Relaxed structures from a DFT study of an O vacancy near the interface of amorphous HfO2 on amorphous InGa3Zn2O8

They can include metastable forms and reference structures, such as a clean host or a free molecule. Learned potentials proposed many of the starting structures, and made any amorphous part.

A periodic cell (Ga30Hf40In10O159Zn20, charge +1, net moment 1 μB), relaxed in r2SCAN:
259
Lattice="11 0 0 0 11 0 0 0 25.96" pbc="T T T"
O 6.302 8.348 -0.001
Ga 0.831 4.809 0.213
O 0.636 1.33 0.39
Ga 1.799 9.333 0.564
O 4.487 5.722 0.714
O 4.211 10.962 0.677
O 0.514 8.033 0.826
O 10.264 5.807 0.941
O 3.439 8.429 0.9
Zn 4.719 1.831 1.094
In 9.754 2.402 1.112
O 7.683 9.953 1.306
O 7.192 5.768 1.591
Zn 7.279 0.831 1.745
O 1.814 5.476 1.684
Zn 7.062 7.905 1.771
In 9.766 9.777 1.837
O 1.025 10.342 1.942
Zn 5.696 4.55 2.059
Ga 4.484 9.739 2.102
Ga 1.386 1.266 2.158
O 3.128 1.999 2.24
O 6.21 2.591 2.15
Ga 0.495 6.743 2.276
O 8.992 7.748 2.309
O 0.575 3.019 2.393
O 9.338 0.823 2.474
O 8.874 3.685 2.543
Ga 8.872 5.568 2.503
In 3.453 6.741 2.455
Zn 2.623 3.822 2.729
O 5.232 8.039 2.842
O 5.745 0.025 2.987
O 1.696 7.826 3.154
O 4.24 4.888 3.369
O 3.328 10.114 3.493
Zn 7.536 2.842 3.638
O 10.552 5.779 3.559
Ga 1.479 9.628 3.74
Zn 4.022 0.947 3.766
Ga 0.157 4.059 3.904
O 10.29 9.597 3.976
O 1.155 0.725 4.073
O 8.099 6.028 4.228
In 10.068 0.767 4.514
In 9.036 7.905 4.479
Ga 6.729 10.623 4.476
O 1.89 4.289 4.569
Ga 5.431 7.85 4.71
O 7.085 8.858 4.686
O 8.003 0.954 4.928
O 3.474 6.897 4.866
O 10.23 2.948 5.037
O 6.58 3.532 5.104
Ga 3.472 5.047 5.17
O 3.65 1.958 5.289
Ga 7.195 5.166 5.542
O 1.603 9.299 5.599
O 5.88 6.413 5.728
O 5.851 0.23 5.974
In 1.878 1.208 6.04
Ga 2.756 8.016 6.13
Zn 5.041 2.877 6.188
O 4.57 8.678 6.343
O 9.722 7.872 6.439
O 10.799 0.302 6.548
Zn 10.998 9.289 6.69
Ga 7.446 1.095 6.767
Ga 10.431 3.384 6.81
O 4.067 4.517 6.845
Ga 4.734 10.363 7.122
O 1.032 2.622 7.33
O 10.533 5.132 7.296
O 7.94 5.172 7.254
Zn 5.655 7.224 7.419
O 3.022 10.993 7.402
O 6.304 2.308 7.577
O 9.076 2.294 7.565
Ga 9.114 6.598 7.621
O 2.033 7.423 7.711
O 8.31 10.739 7.777
Ga 9.926 0.613 8.213
O 7.404 7.632 8.239
Zn 0.926 5.874 8.277
O 5.778 10.393 8.617
In 7.689 3.596 8.671
O 0.382 9.826 8.657
Ga 4.209 4.662 8.783
O 4.546 6.646 8.889
Ga 7.445 9.411 8.858
Ga 2.191 10.329 8.914
Zn 1.768 2.657 9.027
O 3.768 2.864 9.148
Zn 5.468 1.522 9.181
O 10.203 6.903 9.203
Ga 2.851 7.386 9.45
O 6.018 4.618 9.588
O 2.365 5.465 9.599
O 3.465 9.17 9.574
O 1.952 0.773 9.982
O 9.915 1.011 10.043
Ga 10.716 8.696 10.015
O 7.179 2.044 10.087
O 8.946 9.335 10.13
In 6.338 6.642 10.186
O 8.871 4.163 10.436
O 6.431 8.835 10.491
O 1.336 7.851 10.597
Ga 9.563 5.875 10.675
Ga 4.867 9.884 10.675
O 4.843 0.706 10.787
O 1.141 3.145 10.772
Ga 8.312 0.93 11.013
Zn 0.492 0.466 11.158
In 3.322 2.006 11.205
O 8.159 6.862 11.194
Ga 1.851 4.817 11.409
Zn 7.221 3.477 11.538
O 3.549 4.039 11.681
O 10.986 5.334 11.686
Ga 7.96 8.808 11.692
O 5.086 6.703 11.859
O 0.089 9.626 11.858
In 10.275 3.152 12.013
O 7.709 10.686 12.223
O 4.51 9.376 12.392
O 8.356 2.112 12.502
Ga 4.741 5.081 12.512
Ga 1.147 8.071 12.491
O 10.997 1.312 12.846
O 2.117 6.353 12.816
O 2.838 0.973 12.946
O 6.244 4.14 12.968
Zn 5.695 8.07 13.186
O 1.305 3.752 13.344
O 10.597 7.434 13.399
O 7.595 8.258 13.387
Zn 10.37 10.418 13.472
Zn 3.472 10.248 13.638
O 9.721 4.215 13.803
Hf 0.259 5.548 13.861
Hf 7.433 0.826 14.082
Hf 1.586 1.978 14.106
O 2.116 8.648 14.063
O 4.299 5.266 14.359
Zn 8.933 7.48 14.525
O 5.75 2.042 14.7
Hf 3.186 6.949 14.698
O 8.924 10.69 14.751
Hf 5.731 4.035 15.025
O 4.926 7.967 14.97
O 0.513 10.779 15.063
O 8.498 2.158 15.339
O 6.127 10.638 15.274
O 1.67 5.699 15.359
O 3.07 2.487 15.507
O 3.308 10.612 15.537
O 7.32 5.092 15.578
O 10.078 5.984 15.608
O 0.462 2.162 15.8
Hf 9.124 4.125 15.786
Hf 9.953 0.863 16.114
Hf 4.621 1.016 16.108
Hf 1.586 9.486 16.149
O 7.954 7.901 16.152
Hf 6.174 8.882 16.41
O 2.711 7.694 16.605
O 0.003 8.141 16.704
O 5.415 3.956 17.016
O 10.966 4.135 17.033
Hf 0.693 6.236 17.061
Hf 1.851 3.012 17.162
O 5.478 7.21 17.549
O 10.114 10.414 17.528
O 5.965 1.227 17.622
O 8.447 4.296 17.704
Hf 9.146 8.522 17.724
Hf 6.856 5.659 17.773
O 3.506 1.887 17.905
O 9.532 1.855 17.906
O 4.951 9.734 17.938
O 7.498 9.719 17.892
O 2.143 10.134 17.907
O 2.19 4.85 18.018
Hf 3.695 8.101 18.429
O 1.055 1.847 18.63
O 8.25 6.875 18.663
Hf 5.295 2.871 18.785
Hf 10.068 3.675 18.875
O 10.769 5.791 18.89
O 1.668 7.547 18.989
Hf 6.402 10.928 19.201
Hf 10.055 0.443 19.275
Hf 2.683 0.521 19.324
O 6.057 4.816 19.386
O 10.146 8.472 19.538
O 3.84 6.483 19.682
O 6.934 2.156 19.8
Hf 1.785 5.651 19.915
O 4.653 0.944 20.01
O 3.259 9.447 20.102
O 8.345 10.823 20.127
O 8.855 4.566 20.222
O 0.775 10.842 20.212
O 0.72 3.936 20.337
O 4.22 3.442 20.437
Hf 9.473 6.545 20.406
O 9.807 2.116 20.517
Hf 0.98 8.805 20.503
O 6.138 9.745 20.933
O 2.412 1.622 21.173
Hf 7.662 3.293 21.245
Hf 4.753 5.332 21.152
O 0.427 6.822 21.258
O 8.049 7.702 21.304
Hf 0.579 2.3 21.493
O 2.671 5.581 21.748
Hf 8.096 9.638 21.812
O 6.658 4.909 21.928
Hf 4.381 9.049 21.865
O 10.256 9.489 21.931
Hf 4.255 1.992 21.977
O 5.302 7.18 22.02
O 2.285 8.465 22.155
O 9.166 5.737 22.406
O 4.271 10.967 22.547
O 6.413 2.142 22.554
O 4.292 3.917 22.914
Hf 7.243 6.661 22.92
O 0.468 3.47 23.104
Hf 1.643 6.785 23.055
O 0.399 0.941 23.219
O 7.211 8.681 23.498
O 8.654 10.766 23.511
Hf 10.652 10.147 23.742
Hf 9.755 4.464 23.802
O 3.152 1.688 24.04
O 0.301 8.187 23.952
O 4.26 8.9 24.017
O 3.108 6.344 24.387
Hf 6.877 2.14 24.545
O 0.33 5.784 24.504
O 5.801 5.929 24.453
O 7.994 3.852 24.608
Hf 3.862 10.824 24.573
O 6.011 0.246 24.742
Hf 1.252 2.155 24.662
O 8.511 6.495 24.698
Hf 4.084 4.494 24.778
O 1.865 10.261 24.946
Hf 7.49 9.917 25.157
Hf 4.648 7.43 25.355
Hf 10.186 7.35 25.397
O 5.333 2.998 25.508
O 10.615 3.484 25.508
O 2.286 3.815 25.453
O 9.585 9.389 25.507
Zn 7.249 5.348 25.705
O 8.16 1.346 25.922

A periodic cell (Ga30Hf40In10O159Zn20, charge +2), relaxed in r2SCAN:
259
Lattice="11 0 0 0 11 0 0 0 25.96" pbc="T T T"
O 6.333 8.367 -0.002
Ga 0.797 4.832 0.325
O 0.603 1.348 0.385
Ga 1.812 9.328 0.602
O 4.469 5.745 0.694
O 4.257 10.989 0.688
O 0.618 7.954 0.812
O 3.475 8.454 0.918
O 10.236 5.822 1.014
Zn 4.722 1.871 1.089
In 9.723 2.423 1.126
O 7.634 10.028 1.317
O 7.2 5.754 1.55
Zn 7.233 0.889 1.748
O 1.815 5.492 1.762
Zn 7.062 7.908 1.772
In 9.723 9.859 1.874
O 0.992 10.352 1.936
Zn 5.744 4.562 2.14
Ga 4.509 9.758 2.118
Ga 1.369 1.29 2.16
O 3.116 2.016 2.221
O 6.198 2.602 2.176
O 9.007 7.811 2.247
Ga 0.499 6.767 2.342
O 0.567 3.054 2.389
O 9.315 0.871 2.503
Ga 8.866 5.553 2.501
In 3.458 6.772 2.473
O 8.85 3.684 2.567
Zn 2.647 3.827 2.766
O 5.254 8.051 2.85
O 5.734 0.044 3.021
O 1.694 7.865 3.185
O 4.255 4.915 3.371
O 3.315 10.139 3.469
O 10.53 5.802 3.608
Zn 7.562 2.794 3.687
Zn 4.02 0.963 3.76
Ga 1.473 9.665 3.751
Ga 0.176 4.082 3.926
O 10.28 9.623 3.987
O 1.151 0.741 4.067
O 8.046 6.081 4.168
In 10.07 0.79 4.544
In 9.052 7.915 4.465
Ga 6.734 10.633 4.493
O 1.907 4.314 4.583
Ga 5.458 7.863 4.72
O 7.108 8.871 4.683
O 7.997 0.982 4.937
O 3.486 6.921 4.858
O 10.245 2.959 5.04
O 6.551 3.568 5.069
Ga 3.492 5.077 5.184
O 3.645 1.962 5.285
Ga 7.203 5.184 5.514
O 1.632 9.34 5.611
O 5.881 6.415 5.732
O 5.867 0.219 6.002
In 1.899 1.171 6.056
Ga 2.778 8.04 6.132
Zn 5.043 2.881 6.176
O 9.752 7.858 6.419
O 4.596 8.68 6.352
O 10.816 0.284 6.545
Zn 0.023 9.27 6.705
Ga 7.447 1.082 6.793
Ga 10.459 3.375 6.819
O 4.072 4.518 6.846
O 7.982 5.161 7.204
Ga 4.765 10.35 7.161
O 1.042 2.583 7.345
O 10.571 5.125 7.278
Zn 5.684 7.219 7.431
O 3.061 10.995 7.429
O 9.086 2.282 7.542
O 6.304 2.318 7.561
Ga 9.146 6.587 7.606
O 2.069 7.42 7.709
O 8.328 10.72 7.772
Ga 9.939 0.611 8.19
O 7.442 7.608 8.229
Zn 0.964 5.865 8.259
In 7.71 3.599 8.63
O 0.434 9.791 8.657
O 5.812 10.37 8.654
Ga 4.219 4.655 8.778
O 4.573 6.633 8.891
Ga 7.49 9.379 8.867
Ga 2.229 10.316 8.935
Zn 1.792 2.624 9.041
Zn 5.448 1.569 9.188
O 3.78 2.867 9.169
O 10.237 6.876 9.191
Ga 2.886 7.376 9.456
O 6.043 4.604 9.57
O 2.392 5.448 9.59
O 3.502 9.158 9.592
O 1.981 0.755 10.006
O 9.946 0.98 10.007
O 7.214 2.007 10.023
Ga 10.764 8.655 10.005
O 8.998 9.282 10.123
In 6.349 6.618 10.205
O 8.908 4.14 10.389
O 6.479 8.8 10.496
O 1.374 7.812 10.609
Ga 9.587 5.847 10.654
Ga 4.931 9.895 10.653
O 4.852 0.722 10.789
O 1.131 3.126 10.772
Ga 8.347 0.907 10.966
Zn 0.495 0.413 11.133
O 8.181 6.82 11.2
In 3.316 1.983 11.27
Zn 7.215 3.436 11.448
Ga 1.845 4.795 11.378
O 3.526 4.021 11.716
O 0.01 5.337 11.684
Ga 8.016 8.742 11.693
O 5.042 6.745 11.841
O 0.129 9.582 11.875
In 10.264 3.144 12.01
O 7.776 10.63 12.162
O 8.343 2.09 12.45
O 4.61 9.441 12.396
Ga 4.699 5.123 12.492
Ga 1.166 8.026 12.506
O 10.917 1.24 12.787
O 6.276 4.234 12.818
O 2.148 6.313 12.847
O 2.774 0.965 13.003
Zn 5.721 8.084 13.188
O 1.237 3.683 13.37
O 10.617 7.41 13.434
O 7.636 8.219 13.413
Zn 10.393 10.356 13.482
Zn 3.436 10.206 13.588
O 9.656 4.257 13.766
Hf 0.274 5.517 13.862
Hf 7.425 0.724 13.969
Hf 1.401 1.873 14.136
O 2.14 8.624 14.072
O 5.706 1.936 14.261
O 4.382 5.227 14.374
Zn 8.914 7.357 14.563
Hf 3.217 6.909 14.723
O 8.946 10.608 14.728
Hf 5.874 3.934 14.821
O 4.951 7.945 14.971
O 0.576 10.925 15.113
O 6.161 10.598 15.227
O 8.304 2.08 15.32
O 1.693 5.678 15.384
O 3.402 10.524 15.52
O 10.983 2.388 15.604
O 7.351 4.948 15.616
O 10.109 5.905 15.624
O 2.758 2.198 15.661
Hf 4.665 1.073 15.813
Hf 9.312 3.922 15.779
Hf 9.829 0.83 16.112
Hf 1.656 9.549 16.172
O 7.898 7.704 16.27
Hf 6.152 8.852 16.439
O 5.135 3.221 16.543
O 2.729 7.705 16.636
O 0.012 8.149 16.69
O 0.034 4.155 17.137
Hf 0.705 6.243 17.072
Hf 1.779 3.051 17.232
O 5.456 7.021 17.488
O 10.192 10.416 17.524
O 5.573 0.92 17.564
O 8.639 4.387 17.644
Hf 7.135 5.788 17.583
Hf 9.207 8.568 17.729
O 7.553 9.795 17.767
O 9.399 1.844 17.9
O 2.164 10.31 17.88
O 2.202 4.933 18.047
O 5.051 9.433 18.116
O 3.28 2.261 18.339
Hf 5.236 2.727 18.541
Hf 3.767 7.895 18.462
O 0.854 1.819 18.562
O 8.297 6.949 18.73
Hf 10.055 3.63 18.928
O 6.327 4.499 18.911
O 10.765 5.818 18.946
O 1.708 7.549 19.029
Hf 6.391 10.854 19.216
Hf 10.079 0.456 19.263
Hf 2.656 0.578 19.372
O 6.9 1.927 19.524
O 10.191 8.53 19.537
O 3.851 6.31 19.788
Hf 1.718 5.655 19.946
O 4.617 0.902 20.046
O 3.223 9.404 20.126
O 8.366 10.755 20.094
O 0.697 3.929 20.34
O 8.784 4.516 20.256
O 0.824 10.921 20.298
Hf 9.477 6.557 20.434
O 9.861 2.069 20.522
Hf 1.015 8.844 20.529
O 4.858 3.499 20.572
Hf 7.09 3.532 20.739
O 6.147 9.796 21.008
O 2.479 1.86 21.148
O 0.407 6.897 21.297
O 8.08 7.767 21.33
Hf 0.573 2.274 21.507
Hf 4.555 5.447 21.488
O 6.572 5.158 21.826
O 2.506 5.552 21.849
Hf 8.139 9.705 21.839
Hf 4.349 9.149 21.882
Hf 4.314 2.019 21.982
O 10.276 9.561 21.964
O 5.213 7.294 22.108
O 2.248 8.532 22.24
O 6.47 2.273 22.44
O 9.163 5.761 22.39
O 4.222 0.048 22.589
Hf 7.274 6.737 22.943
O 4.202 3.943 22.991
O 0.263 3.472 23.095
Hf 1.581 6.874 23.132
O 0.464 0.96 23.231
O 7.278 8.722 23.545
O 8.678 10.838 23.557
Hf 10.666 10.193 23.787
Hf 9.784 4.638 23.884
O 0.19 8.208 23.997
O 4.263 8.97 24.049
O 3.107 1.736 24.156
O 5.813 5.957 24.435
O 3.12 6.389 24.369
Hf 6.871 2.168 24.471
O 8.026 3.843 24.457
O 0.321 5.85 24.611
Hf 3.817 10.876 24.626
O 6.003 0.297 24.684
Hf 1.202 2.225 24.69
O 8.552 6.445 24.719
Hf 4.043 4.528 24.891
O 1.847 10.238 24.974
Hf 7.48 9.993 25.185
Hf 4.666 7.482 25.341
O 5.37 3.042 25.494
O 2.236 3.874 25.498
Hf 10.137 7.43 25.522
O 10.586 3.542 25.558
O 9.59 9.458 25.588
Zn 7.217 5.301 25.668
O 8.121 1.411 25.909

A periodic cell (Ga30Hf40In10O159Zn20), relaxed in r2SCAN:
259
Lattice="11 0 0 0 11 0 0 0 25.96" pbc="T T T"
O 0.579 1.383 0.379
O 4.363 5.862 0.599
Ga 1.816 9.373 0.579
O 4.265 0.04 0.666
Ga 0.776 4.488 0.738
O 0.538 8.068 0.866
O 3.47 8.508 0.869
In 9.611 2.355 1.038
O 10.354 5.791 1
Zn 4.788 1.908 1.127
O 7.696 9.996 1.3
O 7.149 5.695 1.627
Zn 7.26 0.812 1.814
Zn 7.044 7.892 1.751
In 9.775 9.796 1.828
O 1.891 5.501 1.862
O 1.045 10.403 1.929
Ga 1.392 1.32 2.129
Ga 4.499 9.764 2.082
O 3.141 2.039 2.208
O 6.324 2.501 2.197
O 8.978 7.737 2.215
O 0.618 3.204 2.279
Ga 0.584 6.807 2.335
In 3.543 6.75 2.446
O 9.348 0.854 2.493
O 8.928 3.721 2.499
Ga 8.902 5.616 2.467
Zn 6.042 4.386 2.691
O 5.261 8.058 2.837
Zn 2.78 3.796 2.901
O 5.752 10.984 3.015
O 1.8 7.899 3.139
O 4.318 4.928 3.437
O 3.339 10.164 3.465
O 10.58 5.875 3.599
Zn 4.078 0.955 3.746
Ga 1.52 9.666 3.729
Zn 7.902 2.709 3.794
Ga 0.196 4.145 3.923
O 10.349 9.583 3.93
O 1.174 0.844 4.03
O 8.107 6.064 4.178
In 9.087 7.905 4.464
Ga 6.762 10.617 4.495
In 10.126 0.72 4.553
O 1.916 4.29 4.633
Ga 5.464 7.878 4.719
O 7.134 8.854 4.689
O 6.559 3.664 4.814
O 8.043 0.975 4.949
O 3.476 6.926 4.889
O 10.188 3.007 4.976
O 3.711 2.023 5.222
Ga 3.497 5.103 5.24
Ga 7.232 5.205 5.514
O 1.637 9.354 5.597
O 5.892 6.421 5.723
O 5.898 0.219 6.002
In 1.956 1.247 6.027
Zn 5.134 2.919 6.094
Ga 2.777 8.059 6.148
O 9.752 7.888 6.438
O 4.605 8.686 6.365
O 10.859 0.314 6.564
Zn 0.035 9.293 6.712
Ga 7.48 1.058 6.815
Ga 10.461 3.392 6.779
O 4.137 4.506 6.864
O 7.961 5.16 7.214
Ga 4.777 10.36 7.157
O 1.093 2.688 7.28
O 10.553 5.153 7.251
O 3.075 0.024 7.417
Zn 5.678 7.218 7.43
O 6.347 2.353 7.508
O 9.128 2.288 7.559
Ga 9.146 6.596 7.605
O 2.059 7.439 7.729
O 8.359 10.712 7.801
Ga 9.968 0.611 8.231
Zn 0.962 5.862 8.242
O 7.431 7.607 8.257
In 7.734 3.595 8.64
O 0.412 9.81 8.679
O 5.821 10.408 8.658
Ga 4.233 4.631 8.792
O 4.573 6.616 8.902
Ga 7.488 9.384 8.887
Ga 2.225 10.318 8.906
Zn 1.772 2.613 9.009
Zn 5.455 1.544 9.157
O 3.784 2.834 9.167
O 10.231 6.878 9.205
Ga 2.882 7.372 9.47
O 6.049 4.572 9.634
O 2.38 5.441 9.592
O 3.499 9.163 9.588
O 1.967 0.751 9.992
O 7.205 1.991 10.009
Ga 10.75 8.651 10.014
O 9.914 0.995 10.069
In 6.349 6.616 10.204
O 8.982 9.287 10.165
O 8.89 4.137 10.432
O 6.458 8.806 10.517
O 1.37 7.824 10.632
O 1.094 3.109 10.739
Ga 9.577 5.855 10.662
Ga 4.907 9.892 10.675
O 4.891 0.72 10.822
Ga 8.292 0.888 11.006
Zn 0.492 0.413 11.147
In 3.322 1.963 11.227
O 8.17 6.819 11.229
Zn 7.138 3.436 11.431
Ga 1.821 4.759 11.356
O 3.51 4.003 11.702
O 0.005 5.334 11.685
Ga 7.989 8.739 11.722
O 5.047 6.706 11.854
O 0.114 9.589 11.907
In 10.208 3.123 11.96
O 7.749 10.62 12.233
O 4.548 9.4 12.405
O 8.239 2.083 12.489
Ga 4.689 5.084 12.498
Ga 1.134 8.024 12.52
O 10.873 1.264 12.803
O 2.725 0.908 12.934
O 6.237 4.17 12.879
O 2.131 6.322 12.876
Zn 5.682 8.056 13.187
O 1.267 3.689 13.318
O 10.587 7.381 13.441
O 7.591 8.2 13.434
Zn 10.317 10.379 13.463
Zn 3.398 10.192 13.602
O 9.696 4.194 13.774
Hf 0.272 5.492 13.85
Hf 7.383 0.756 14.042
Hf 1.426 1.896 14.072
O 2.09 8.608 14.11
O 4.345 5.222 14.376
O 5.665 1.991 14.563
Zn 8.874 7.309 14.552
Hf 3.178 6.879 14.725
O 8.899 10.626 14.754
Hf 5.849 3.992 14.911
O 4.91 7.914 14.978
O 0.545 10.885 15.086
O 6.083 10.581 15.238
O 8.369 2.087 15.336
O 1.681 5.605 15.397
O 2.869 2.323 15.501
O 7.432 5.004 15.535
O 3.317 10.507 15.532
O 10.112 5.891 15.623
O 0.133 2.35 15.658
Hf 9.284 3.949 15.785
Hf 4.555 0.993 15.979
Hf 9.879 0.823 16.102
Hf 1.559 9.475 16.149
O 7.873 7.704 16.235
Hf 6.13 8.834 16.415
O 2.677 7.652 16.634
O 10.97 8.102 16.683
O 5.386 3.877 16.869
Hf 1.78 3.022 17.126
O 10.998 4.134 17.14
Hf 0.69 6.215 17.07
O 5.851 1.132 17.505
O 10.152 10.37 17.491
Hf 6.987 5.663 17.595
O 5.441 7.105 17.552
O 8.541 4.295 17.665
Hf 9.134 8.499 17.716
O 7.508 9.73 17.808
O 9.478 1.81 17.901
O 3.453 1.964 17.901
O 2.121 10.154 17.886
O 4.957 9.599 17.976
O 2.202 4.827 18.06
Hf 3.711 7.992 18.448
O 1.006 1.793 18.515
Hf 5.263 2.797 18.608
O 8.251 6.853 18.691
Hf 10.039 3.61 18.93
O 10.739 5.793 18.931
O 1.665 7.528 19.005
O 6.348 4.596 19.179
Hf 6.391 10.921 19.181
Hf 10.07 0.386 19.253
Hf 2.683 0.529 19.284
O 10.131 8.509 19.522
O 6.91 1.996 19.601
O 3.812 6.375 19.775
O 4.62 0.916 19.928
Hf 1.703 5.635 19.924
O 3.235 9.425 20.082
O 8.35 10.773 20.082
O 0.685 3.903 20.325
O 8.822 4.476 20.31
O 0.82 10.892 20.258
Hf 9.427 6.539 20.428
O 9.903 2.022 20.476
Hf 0.974 8.821 20.503
O 4.741 3.5 20.583
Hf 7.106 3.574 20.832
O 2.488 1.829 21.05
O 6.127 9.811 20.963
O 0.366 6.871 21.271
O 8.037 7.746 21.315
Hf 0.594 2.237 21.474
Hf 4.527 5.48 21.476
O 2.479 5.514 21.806
Hf 8.103 9.683 21.816
O 6.517 5.149 21.921
Hf 4.33 9.169 21.867
O 10.267 9.512 21.937
Hf 4.249 2.08 22.043
O 5.187 7.316 22.111
O 2.237 8.51 22.153
O 9.096 5.76 22.407
O 4.208 0.08 22.544
O 6.398 2.291 22.471
O 4.168 3.993 23.017
Hf 7.262 6.732 22.995
O 0.245 3.436 23.069
Hf 1.558 6.851 23.096
O 0.458 0.943 23.197
O 7.253 8.731 23.527
O 8.672 10.825 23.494
Hf 10.656 10.177 23.757
Hf 9.785 4.62 23.882
O 0.314 8.261 24.028
O 4.204 9.02 24.008
O 3.086 1.777 24.051
O 3.122 6.406 24.277
O 0.252 5.874 24.438
Hf 6.817 2.191 24.483
O 8.008 3.833 24.5
O 5.825 5.99 24.456
O 5.985 0.3 24.638
Hf 3.822 10.915 24.605
Hf 1.178 2.23 24.66
O 8.536 6.444 24.777
Hf 3.978 4.573 24.948
O 1.844 10.331 24.972
Hf 7.495 10.016 25.173
Hf 4.649 7.517 25.299
O 5.326 3.068 25.499
O 10.561 3.526 25.543
Hf 10.208 7.361 25.475
O 9.575 9.415 25.501
O 2.192 3.85 25.561
Zn 7.159 5.285 25.739
O 8.098 1.314 25.832
O 6.295 8.422 25.947
